Relaxed structures from a DFT study of the gas-phase reaction HfCpCl3 + Si(OH)(CH3)(OSiH3)2 → Hf(OSi(CH3)(OSiH3)2)Cl3 + CpH; second reactant: a molecular model of a silanol beside a methyl, surface modeled: a low-k organosilicate

They can include metastable forms and fragments. Learned potentials proposed many of the starting structures.

The reactants' complex (6 C, 3 Cl, 15 H, 1 Hf, 3 O and 3 Si atoms, singlet), relaxed in ωB97X-D3(BJ):
31
pbc="F F F"
Hf 1.666 0.939 0.305
C 1.317 0.076 -2
H 0.38 -0.44 -2.205
C 1.546 1.471 -2.11
H 0.819 2.221 -2.419
C 2.876 1.732 -1.691
H 3.343 2.714 -1.616
C 3.471 0.496 -1.329
H 4.478 0.362 -0.938
C 2.508 -0.526 -1.518
H 2.642 -1.584 -1.297
Cl 1.13 -1.175 1.353
Cl 0.952 3.251 0.674
Cl 3.493 1.268 1.779
C -3.405 0.722 -0.349
H -3.625 1.636 0.224
H -3.273 0.993 -1.407
H -4.281 0.06 -0.271
Si -1.916 -0.141 0.31
O -0.626 0.948 0.198
H -0.828 1.894 0.302
O -1.519 -1.399 -0.618
Si -1.001 -2.963 -0.511
H -1.007 -3.433 0.892
H -1.944 -3.782 -1.313
H 0.351 -3.068 -1.107
O -2.13 -0.552 1.852
Si -1.475 -0.459 3.364
H -2.596 -0.168 4.293
H -0.848 -1.746 3.734
H -0.496 0.654 3.42
